Relaxed structures: P21/m Zn3Mo2O9(001) on P42/mnm MgSb2O6(001)

2 cells of Zn3Mo2O9(001) on 5 of MgSb2O6(001), with [1-10] along [120]; the film is strained by +3.7% and −4.8% in the plane and +0.2% along its normal. The learned potential PET-MAD placed the film on the substrate, for up to three pairs of terminations. DFT then relaxed up to 6 Å on each side of the interface, with the rest of the substrate held and the rest of the film rigid, and the same atoms of each slab alone.

The strained slab of P21/m Zn3Mo2O9(001) alone (24 Mo, 108 O and 36 Zn atoms), relaxed in r2SCAN+rVV10:
168
Lattice="4.6503 9.3006 0 -9.3006 4.6503 0 0 0 35.84" pbc="T T F"
O -7.858 4.899 6.579
O -3.785 2.32 7.044
O -1.768 6.89 7.019
O -6.163 9.302 7.037
O -3.568 9.966 8.08
O -1.376 3.288 8.168
Mo -8.186 4.803 8.223
O 4.069 8.895 8.413
Mo -3.039 2.727 8.498
Mo -5.247 9.412 8.453
Mo -1.158 7.045 8.582
O 0.217 5.859 8.848
O -0.765 8.775 8.924
O -7.09 3.555 8.973
Zn 0.216 3.756 9.007
O -8.031 6.456 8.953
Zn -2.223 10.736 9.05
O -5.246 7.759 9.23
O -4.033 4.032 9.27
Zn 2.645 8.778 9.524
O 1.655 10.53 9.527
O -6.053 10.567 9.532
Zn -4.233 6.059 9.571
O -2.44 6.573 9.731
Zn 1.483 5.982 10.501
Zn -5.739 3.679 10.61
O 1.198 4.002 10.617
Zn -6.866 7.122 10.584
O -1.185 11.007 10.589
O 1.465 7.971 10.704
Zn 0.099 9.48 10.651
O -5.647 5.609 10.796
O -1.618 3.074 11.791
O -3.944 10.041 11.794
Zn 0.157 3.785 12.214
O -0.27 5.897 12.166
O -8.129 6.303 12.203
O -1.179 8.645 12.176
Zn -2.152 10.664 12.225
O -2.608 12.846 12.18
O -5.78 7.922 12.348
O -4.367 3.676 12.354
O 2.599 6.018 12.394
O 3.932 8.858 12.436
O 1.177 10.237 12.377
Zn -4.862 5.876 12.489
Zn 2.149 8.132 12.485
O -3.052 6.495 12.589
Mo -3.019 2.605 12.767
Mo -5.344 9.58 12.767
Mo -8.391 4.707 12.902
Mo -1.416 7.032 12.902
O 0.258 3.72 14.112
O -2.067 10.696 14.112
O -5.344 5.711 14.286
O 1.631 8.036 14.286
O -2.616 2.736 14.48
O -4.941 9.711 14.48
O -8.21 4.735 14.654
O -1.234 7.06 14.654
Mo 0.439 3.745 15.865
Mo -1.887 10.72 15.865
Mo -4.94 5.845 15.998
Mo 2.036 8.17 15.998
O -7.199 8.806 16.197
O -0.224 11.131 16.197
Zn -3.133 2.589 16.326
Zn -5.458 9.564 16.326
O -3.663 4.68 16.444
O 3.312 7.005 16.444
O -4.438 7.487 16.415
O 2.538 9.812 16.415
O 0.141 2.155 16.585
Zn -8.108 4.768 16.558
O -0.628 4.96 16.619
Zn -1.132 7.093 16.558
O -2.184 9.13 16.585
O -2.953 11.936 16.619
O -6.362 5.49 16.963
O 0.614 7.815 16.963
Zn -1.087 1.314 18.099
O -2.341 2.841 18.052
Zn -2.25 4.8 18.099
O -2.156 6.761 18.145
Zn -3.412 8.289 18.099
O -4.666 9.816 18.052
Zn -4.575 11.776 18.099
O -4.481 13.736 18.145
O 1.857 4.129 19.236
O -0.468 11.105 19.236
Zn -3.362 2.499 19.64
O -3.862 4.649 19.581
O 3.114 6.974 19.581
O -4.648 7.454 19.613
Zn -5.687 9.475 19.64
O 2.327 9.779 19.613
O -0.05 2.11 19.78
O -0.847 4.912 19.756
O -2.375 9.086 19.78
O -3.172 11.887 19.756
Zn -8.34 4.689 19.872
Zn -1.365 7.014 19.872
O -6.593 5.432 20.005
O 0.382 7.757 20.005
Mo 0.438 3.757 20.199
Mo -1.887 10.733 20.199
Mo -4.934 5.859 20.334
Mo 2.042 8.184 20.334
O -3.26 2.548 21.544
O -5.585 9.523 21.544
O -8.862 4.539 21.718
O -1.887 6.864 21.718
O 0.842 3.889 21.912
O -1.483 10.864 21.912
O -4.752 5.887 22.086
O 2.223 8.213 22.086
Mo -3.079 2.572 23.297
Mo -5.404 9.547 23.297
Mo -8.457 4.673 23.43
Mo -1.482 6.998 23.43
O -1.416 2.983 23.629
O -3.742 9.959 23.629
Zn 0.357 3.735 23.706
Zn -1.968 10.711 23.706
O -7.124 3.57 23.823
O -0.149 5.895 23.823
O -7.998 6.332 23.825
O -1.023 8.658 23.825
O -4.178 3.754 24.045
Zn -4.668 5.891 23.995
O 2.797 6.079 24.045
O -5.686 7.948 24.011
Zn 2.307 8.216 23.995
O 1.289 10.273 24.011
O -2.884 6.556 24.409
O 4.092 8.881 24.409
O 1.114 3.987 25.436
O -1.211 10.963 25.436
Zn -5.867 3.622 25.631
O -5.69 5.582 25.603
Zn 1.108 5.947 25.631
Zn -6.989 7.071 25.601
O 1.285 7.907 25.603
Zn -0.013 9.396 25.601
O -2.087 2.929 26.538
Zn -0.333 3.46 26.516
O -4.412 9.905 26.538
Zn -2.658 10.436 26.516
O 0.678 1.581 26.74
O -0.689 5.655 26.738
O -1.648 8.556 26.74
O -3.014 12.631 26.738
Zn -4.819 5.887 27.268
Zn 2.157 8.213 27.268
O -4.712 3.694 27.394
O 2.264 6.019 27.394
O -6.039 7.699 27.378
O 0.936 10.024 27.378
Mo -8.552 4.641 27.623
Mo -1.577 6.966 27.623
Mo -3.373 2.491 27.69
Mo -5.698 9.466 27.69
O -3.226 6.417 28.056
O 3.75 8.742 28.056
O -7.665 4.936 29.03
O -0.69 7.261 29.03
O -2.777 2.687 29.251
O -5.103 9.663 29.251

The interface (20 Mg, 24 Mo, 228 O, 40 Sb and 36 Zn atoms), relaxed in r2SCAN+rVV10:
348
Lattice="4.6503 9.3006 0 -9.3006 4.6503 0 0 0 53.76" pbc="T T F"
O -5.927 3.37 6.809
O -1.277 3.37 6.809
O -8.02 5.928 6.813
O -3.37 5.928 6.813
O 1.28 5.928 6.813
O -5.927 8.02 6.809
O -1.277 8.02 6.809
O 3.373 8.02 6.809
O -3.37 10.578 6.813
O 1.28 10.578 6.813
Sb 0 0 7.249
Sb -4.65 4.65 7.249
Sb 0 4.65 7.249
Sb -4.65 9.3 7.249
Sb 0 9.3 7.249
Mg -2.326 2.324 8.423
Mg -6.976 6.974 8.423
Mg -2.326 6.974 8.423
Mg 2.325 6.974 8.423
Mg -2.326 11.624 8.423
O -0.915 0.913 8.725
O -3.736 3.735 8.725
O 0.914 3.735 8.725
O -5.565 5.564 8.725
O -0.915 5.564 8.725
O -3.736 8.385 8.725
O 0.914 8.385 8.725
O -5.565 10.214 8.725
O -0.915 10.214 8.725
O -3.736 13.035 8.725
O -6.056 3.246 10.221
O -1.405 3.246 10.221
O -7.896 6.054 10.222
O -3.246 6.054 10.222
O 1.405 6.054 10.222
O -6.056 7.896 10.221
O -1.405 7.896 10.221
O 3.245 7.897 10.221
O -3.246 10.704 10.222
O 1.405 10.704 10.222
Sb -9.299 4.649 10.261
Sb -4.649 4.649 10.261
Sb 0.001 4.649 10.261
Sb -4.649 9.299 10.261
Sb 0.001 9.299 10.261
O -0.921 0.924 11.726
Sb -2.325 2.325 11.72
O -3.727 3.727 11.727
O 0.923 3.727 11.727
O -5.572 5.574 11.726
O -0.921 5.574 11.726
Sb -6.975 6.975 11.72
Sb -2.325 6.975 11.72
Sb 2.326 6.975 11.72
O -3.727 8.378 11.727
O 0.923 8.378 11.727
O -5.572 10.225 11.726
O -0.921 10.225 11.726
Sb -2.325 11.625 11.72
O -3.727 13.028 11.727
Mg 0 0 13.289
O -6.087 3.213 13.289
O -1.437 3.213 13.289
Mg -4.65 4.65 13.289
Mg 0 4.65 13.289
O -7.864 6.087 13.289
O -3.213 6.087 13.289
O 1.437 6.087 13.289
O -6.087 7.864 13.289
O -1.437 7.864 13.289
O 3.213 7.864 13.289
Mg -4.65 9.301 13.289
Mg 0 9.301 13.289
O -3.213 10.737 13.289
O 1.437 10.737 13.289
Sb -2.325 2.325 14.839
Sb -6.975 6.975 14.839
Sb -2.325 6.975 14.839
Sb 2.325 6.975 14.839
Sb -2.325 11.626 14.839
O -0.921 0.921 14.874
O -3.729 3.729 14.874
O 0.921 3.729 14.874
O -5.571 5.571 14.874
O -0.921 5.571 14.874
O -3.729 8.38 14.874
O 0.921 8.38 14.874
O -5.571 10.221 14.874
O -0.921 10.221 14.874
O -3.729 13.03 14.874
O -6.055 3.246 16.331
O -1.404 3.246 16.331
O -7.896 6.055 16.331
O -3.246 6.055 16.331
O 1.404 6.055 16.331
O -6.055 7.896 16.331
O -1.404 7.896 16.331
O 3.246 7.896 16.331
O -3.246 10.705 16.331
O 1.404 10.705 16.331
Sb 0 0 16.366
Sb -4.65 4.65 16.366
Sb 0 4.65 16.366
Sb -4.65 9.301 16.366
Sb 0 9.301 16.366
O -0.888 0.888 17.916
Mg -2.325 2.325 17.916
O -3.762 3.762 17.916
O 0.888 3.762 17.916
O -5.539 5.539 17.916
O -0.888 5.539 17.916
Mg -6.975 6.975 17.916
Mg -2.325 6.975 17.916
Mg 2.325 6.975 17.916
O -3.762 8.412 17.916
O 0.888 8.412 17.916
O -5.539 10.189 17.916
O -0.888 10.189 17.916
Mg -2.325 11.626 17.916
O -3.762 13.063 17.916
O -6.058 3.259 19.483
O -1.419 3.27 19.48
Sb -9.29 4.656 19.462
Sb -4.65 4.66 19.477
Sb 0.002 4.651 19.482
O 1.42 6.034 19.482
O -7.896 6.057 19.493
O -3.245 6.054 19.509
O -6.056 7.894 19.501
O -1.399 7.887 19.505
O 3.267 7.9 19.474
Sb -4.652 9.286 19.477
Sb -0.011 9.297 19.482
O -3.259 10.704 19.483
O 1.383 10.708 19.478
O -0.936 0.961 20.912
Sb -2.359 2.354 20.934
Sb 2.361 6.961 20.931
O 0.94 8.352 20.949
Sb -2.338 11.634 20.934
O -3.762 3.733 20.972
O 0.912 3.725 20.981
O -5.579 5.578 20.975
O -0.914 5.558 20.987
Sb -6.984 6.976 20.979
Sb -2.316 6.964 20.994
O -3.72 8.369 20.976
O -5.532 10.224 20.969
O -0.951 10.214 20.973
O -3.712 13.058 20.971
O 3.373 7.908 22.433
O 1.372 10.629 22.406
O -6.09 3.24 22.503
O -1.478 3.162 22.528
O -3.226 6.033 22.541
O -7.838 6.076 22.541
O 1.485 6.141 22.499
O -1.462 7.847 22.54
O -6.059 7.904 22.497
O -3.208 10.716 22.54
Mg -0.106 0.229 22.582
Mg -4.746 4.743 22.718
Mg -0.002 4.666 22.732
Mg 0.084 9.09 22.712
Mg -4.561 9.213 22.702
Sb -2.482 2.173 23.944
Sb 2.514 7.061 23.94
Sb -2.017 11.369 23.931
Sb -7.023 7.18 24.044
O -3.732 3.627 24.112
Sb -2.256 6.781 24.081
O -5.655 10.187 24.136
O 0.815 3.627 24.232
O -1.069 0.926 24.269
O -0.751 5.739 24.292
O 1.193 8.334 24.328
O -0.744 10.105 24.282
O -5.752 5.796 24.388
O -3.519 8.167 24.461
O -2.935 12.485 25.069
O 3.418 7.631 25.654
O -3.129 1.732 25.782
O -3.093 5.797 25.767
Zn -4.653 6.903 25.78
O -6.185 8.063 25.754
Zn 2.494 9.306 25.918
Zn -3.574 3.861 26.023
Zn -5.768 9.965 26.045
Zn -4.19 12.359 26.527
O 0.535 2.574 26.916
O -1.488 9.724 26.999
O -5.059 3.304 27.208
O -4.251 10.458 27.193
O 2.025 5.639 27.285
Zn 0.296 10.471 27.283
Zn -7.06 7.854 27.447
O 1.173 8.538 27.354
O -2.1 3.77 27.454
O -5.807 6.081 27.505
Zn -2.433 5.84 27.62
O -3.467 7.727 27.631
O -0.66 6.481 27.652
O -1.514 0.902 27.777
O -7.855 4.11 27.753
Mo -2.954 9.383 27.883
Mo -0.888 2.507 27.954
Mo 0.986 6.903 28.021
Mo -6.161 4.452 28.065
O -6.756 8.231 29.24
O 0.231 10.596 29.232
O -3.058 5.559 29.419
O -5.351 12.488 29.457
O -0.348 2.784 29.606
O -2.653 9.666 29.582
O -5.949 4.408 29.794
O 1.079 6.894 29.767
Mo -6.55 8.255 30.989
Mo 0.425 10.58 30.989
Mo -2.628 5.705 31.122
Mo -4.953 12.681 31.122
O -2.562 1.691 31.321
O -4.888 8.666 31.321
Zn -0.821 2.449 31.451
O -9.101 5.022 31.539
O -2.126 7.347 31.539
Zn -3.146 9.425 31.451
O -1.352 4.54 31.569
O -3.677 11.515 31.569
Zn -5.796 4.628 31.682
O 1.683 4.82 31.743
O -6.848 6.665 31.709
Zn 1.179 6.953 31.682
O 0.128 8.99 31.709
O -0.642 11.796 31.743
O -4.05 5.35 32.087
O 2.925 7.676 32.087
O -0.029 2.701 33.176
Zn 0.062 4.66 33.224
Zn -8.076 5.824 33.224
Zn -1.1 8.149 33.224
O -2.354 9.676 33.176
Zn -2.264 11.636 33.224
O -6.82 4.296 33.27
O 0.155 6.621 33.27
O -2.807 1.664 34.361
O -5.132 8.64 34.361
O -0.011 0.339 34.737
O -1.55 4.509 34.705
O -2.336 7.314 34.737
O -3.875 11.484 34.705
Zn -1.05 2.359 34.765
Zn -3.376 9.335 34.765
O 1.464 4.772 34.881
O -7.039 6.621 34.904
O -0.063 8.946 34.904
O -0.861 11.747 34.881
Zn -6.029 4.549 34.996
Zn 0.947 6.874 34.996
O -4.281 5.292 35.13
O 2.694 7.617 35.13
Mo -6.551 8.268 35.324
Mo 0.425 10.593 35.324
Mo -2.622 5.719 35.458
Mo -4.947 12.695 35.458
O -0.948 2.408 36.669
O -3.273 9.383 36.669
O -6.55 4.399 36.843
O 0.425 6.724 36.843
O -6.147 8.399 37.037
O 0.828 10.724 37.037
O -2.44 5.747 37.211
O -4.765 12.723 37.211
Mo -0.768 2.432 38.421
Mo -3.093 9.408 38.421
Mo -6.146 4.533 38.555
Mo 0.83 6.858 38.555
O 0.895 2.844 38.754
O -1.43 9.819 38.754
Zn -6.664 8.252 38.883
Zn 0.312 10.577 38.883
O -4.869 3.368 39.001
O 2.106 5.693 39.001
O -5.644 6.175 38.971
O 1.332 8.5 38.971
O -1.065 0.842 39.142
Zn -2.339 5.78 39.115
O -3.39 7.818 39.142
Zn -4.664 12.756 39.115
O -1.834 3.648 39.176
O -4.159 10.623 39.176
O -7.568 4.178 39.52
O -0.592 6.503 39.52
O -5.872 8.504 40.608
O 1.103 10.829 40.608
Zn -3.456 3.488 40.656
O -3.362 5.448 40.702
Zn -4.618 6.977 40.656
O 3.613 7.773 40.702
Zn 2.357 9.302 40.656
Zn -5.781 10.463 40.656
O 0.651 2.817 41.793
O -1.674 9.792 41.793
O -5.03 3.333 42.138
O 1.946 5.659 42.138
O -5.958 6.107 42.09
O 1.018 8.432 42.09
Zn -6.863 8.135 42.23
Zn 0.113 10.46 42.23
O -2.087 3.516 42.333
O -7.824 3.94 42.339
O -0.848 6.266 42.339
O -4.412 10.492 42.333
O -1.22 0.746 42.358
O -3.545 7.721 42.358
Zn -2.67 5.7 42.483
Zn -4.995 12.675 42.483
Mo -0.763 2.416 42.744
Mo -3.088 9.391 42.744
Mo -6.228 4.486 42.765
Mo 0.748 6.811 42.765
O -6.55 8.207 44.12
O 0.425 10.532 44.12
O -3.129 5.536 44.327
O 3.846 7.861 44.327
O -0.319 2.586 44.45
O -2.644 9.561 44.45
O -6.207 4.526 44.521
O 0.768 6.851 44.521
Mo -6.587 8.151 45.895
Mo 0.388 10.476 45.895
Zn -1.162 2.776 46.122
Mo -2.803 5.726 46.065
Zn -3.487 9.752 46.122
Mo -5.128 12.701 46.065
Zn -5.694 4.17 46.285
Zn 1.281 6.495 46.285
O -0.143 0.4 46.447
O -2.468 7.375 46.447
O -2.706 1.79 46.511
O -1.438 4.642 46.514
O 1.428 4.602 46.52
O -6.823 6.542 46.458
O -5.032 8.766 46.511
O 0.152 8.867 46.458
O -3.763 11.617 46.514
O -0.897 11.577 46.52
O -4.256 5.18 46.949
O 2.72 7.505 46.949

The strained slab of P21/m Zn3Mo2O9(001) alone (24 Mo, 108 O and 36 Zn atoms), relaxed in r2SCAN+rVV10:
168
Lattice="4.6503 9.3006 0 -9.3006 4.6503 0 0 0 34.56" pbc="T T F"
O -5.635 8.556 6.708
O 1.34 10.881 6.708
O -3.475 5.4 6.771
O 3.5 7.726 6.771
Zn -3.407 3.487 6.878
Zn -4.569 6.971 6.878
Zn 2.406 9.297 6.877
Zn -5.732 10.463 6.878
O 0.717 2.922 7.817
O -1.608 9.896 7.817
O -4.989 3.353 8.235
O 1.988 5.678 8.236
O -5.915 6.138 8.244
Zn -6.781 8.175 8.197
O 1.062 8.464 8.245
Zn 0.195 10.5 8.197
O -1.064 0.781 8.432
O -1.991 3.564 8.437
Zn -2.581 5.699 8.437
O -3.39 7.756 8.433
O -4.316 10.54 8.436
Zn -4.907 12.674 8.437
O -7.745 3.981 8.457
O -0.769 6.306 8.454
Mo -0.645 2.466 8.819
Mo -2.97 9.441 8.819
Mo -6.151 4.511 8.921
Mo 0.824 6.836 8.921
O -6.732 8.207 10.123
O 0.243 10.533 10.123
O -3.064 5.532 10.303
O 3.911 7.857 10.303
O -0.2 2.61 10.515
O -2.525 9.586 10.515
O -6.062 4.535 10.674
O 0.91 6.859 10.674
Mo -6.555 8.228 11.87
Mo 0.42 10.553 11.87
Mo -2.633 5.679 12.004
Mo -4.958 12.654 12.004
O -2.567 1.664 12.203
O -4.892 8.64 12.203
Zn -0.826 2.422 12.332
Zn -3.151 9.398 12.332
O -1.356 4.513 12.45
O -9.106 4.995 12.421
O -2.131 7.321 12.421
O -3.682 11.489 12.45
Zn -5.801 4.601 12.564
O 1.679 4.794 12.625
O -6.852 6.638 12.591
Zn 1.175 6.926 12.564
O 0.123 8.964 12.591
O -0.646 11.769 12.625
O -4.055 5.324 12.969
O 2.921 7.649 12.969
O -0.034 2.674 14.058
Zn 0.057 4.634 14.105
Zn -8.08 5.797 14.105
Zn -1.105 8.123 14.105
O -2.359 9.649 14.058
Zn -2.268 11.609 14.105
O -6.825 4.269 14.151
O 0.151 6.594 14.151
O -2.811 1.638 15.242
O -5.137 8.613 15.242
O -0.016 0.312 15.618
Zn -1.055 2.333 15.646
O -1.555 4.482 15.587
O -2.341 7.288 15.618
Zn -3.38 9.308 15.646
O -3.88 11.457 15.587
O 1.46 4.745 15.762
O -7.043 6.594 15.786
O -0.068 8.919 15.786
O -0.865 11.721 15.762
Zn -6.033 4.522 15.877
Zn 0.942 6.847 15.877
O -4.286 5.265 16.011
O 2.689 7.59 16.011
Mo -6.555 8.241 16.205
Mo 0.42 10.566 16.205
Mo -2.627 5.693 16.34
Mo -4.952 12.668 16.34
O -0.953 2.381 17.55
O -3.278 9.357 17.55
O -6.555 4.372 17.724
O 0.42 6.697 17.724
O -6.152 8.372 17.918
O 0.824 10.697 17.918
O -2.445 5.721 18.092
O -4.77 12.696 18.092
Mo -0.772 2.405 19.303
Mo -3.097 9.381 19.303
Mo -6.15 4.506 19.436
Mo 0.825 6.831 19.436
O 0.891 2.817 19.635
O -1.435 9.792 19.635
Zn -6.669 8.225 19.765
Zn 0.307 10.55 19.765
O -4.874 3.341 19.882
O 2.101 5.666 19.882
O -5.648 6.148 19.853
O 1.327 8.473 19.853
O -1.069 0.816 20.023
Zn -2.343 5.754 19.996
O -3.395 7.791 20.023
Zn -4.668 12.729 19.996
O -1.839 3.621 20.057
O -4.164 10.597 20.057
O -7.573 4.151 20.401
O -0.597 6.476 20.401
Zn -3.461 3.461 21.537
Zn -4.623 6.95 21.537
O -5.877 8.477 21.49
Zn 2.353 9.275 21.537
Zn -5.786 10.437 21.537
O 1.099 10.802 21.49
O -3.367 5.422 21.584
O 3.608 7.747 21.584
O 0.646 2.79 22.674
O -1.679 9.766 22.674
O -5.035 3.307 23.019
O 1.941 5.632 23.019
O -5.962 6.08 22.971
O 1.013 8.405 22.971
Zn -6.867 8.108 23.112
Zn 0.108 10.433 23.112
O -1.224 0.719 23.239
O -2.092 3.489 23.215
O -7.828 3.914 23.22
O -0.853 6.239 23.22
O -3.549 7.695 23.239
O -4.417 10.465 23.215
Zn -2.675 5.673 23.365
Zn -5 12.648 23.365
Mo -0.768 2.389 23.625
Mo -6.232 4.459 23.646
Mo 0.743 6.784 23.646
Mo -3.093 9.365 23.625
O -6.555 8.181 25.001
O 0.421 10.506 25.001
O -3.134 5.509 25.208
O 3.841 7.834 25.208
O -0.324 2.559 25.331
O -2.649 9.534 25.331
O -6.212 4.499 25.403
O 0.763 6.825 25.403
Mo -6.592 8.125 26.776
Mo 0.383 10.45 26.776
Mo -2.808 5.699 26.946
Mo -5.133 12.674 26.946
Zn -1.166 2.749 27.003
Zn -3.491 9.725 27.003
Zn -5.699 4.143 27.167
Zn 1.276 6.468 27.167
O -0.148 0.373 27.329
O -6.828 6.516 27.34
O -2.473 7.348 27.329
O 0.147 8.841 27.34
O -2.711 1.764 27.393
O -1.442 4.615 27.396
O 1.423 4.575 27.402
O -5.036 8.739 27.393
O -3.767 11.591 27.396
O -0.902 11.55 27.402
O -4.26 5.153 27.83
O 2.715 7.478 27.83
